Relaxed structures from a DFT study of gaseous TaF3(OH); name: trifluoro(hydroxo)tantalum

They can include metastable forms and fragments. An ion may have rearranged or come apart. Learned potentials proposed many of the starting structures.

The neutral form of TaF3(OH) (3 F, 1 H, 1 O and 1 Ta atoms, doublet), relaxed in ωB97X-D3(BJ):
6
pbc="F F F"
Ta -0.371 0.113 -0.18
F -0.48 -1.058 -1.646
F -0.801 1.644 -1.185
F -1.393 0.629 1.31
O 1.063 -0.693 0.723
H 1.981 -0.635 0.98

The cation of TaF3(OH) (3 F, 1 H, 1 O and 1 Ta atoms, charge +1, singlet), relaxed in ωB97X-D3(BJ):
6
pbc="F F F"
Ta -0.399 0.121 -0.194
F -0.874 -1.141 -1.409
F -0.21 1.724 -1.024
F -1.678 0.243 1.089
O 1.162 -0.345 0.566
H 2 -0.602 0.972

The anion of TaF3(OH) (3 F, 1 H, 1 O and 1 Ta atoms, charge -1, singlet), relaxed in ωB97X-D3(BJ):
6
pbc="F F F"
Ta -0.296 0.109 -0.312
F -0.009 -0.842 -1.948
F -1.818 1.049 -1.042
F -0.557 1.054 1.354
O 1.23 -0.791 0.52
H 1.451 -0.579 1.428
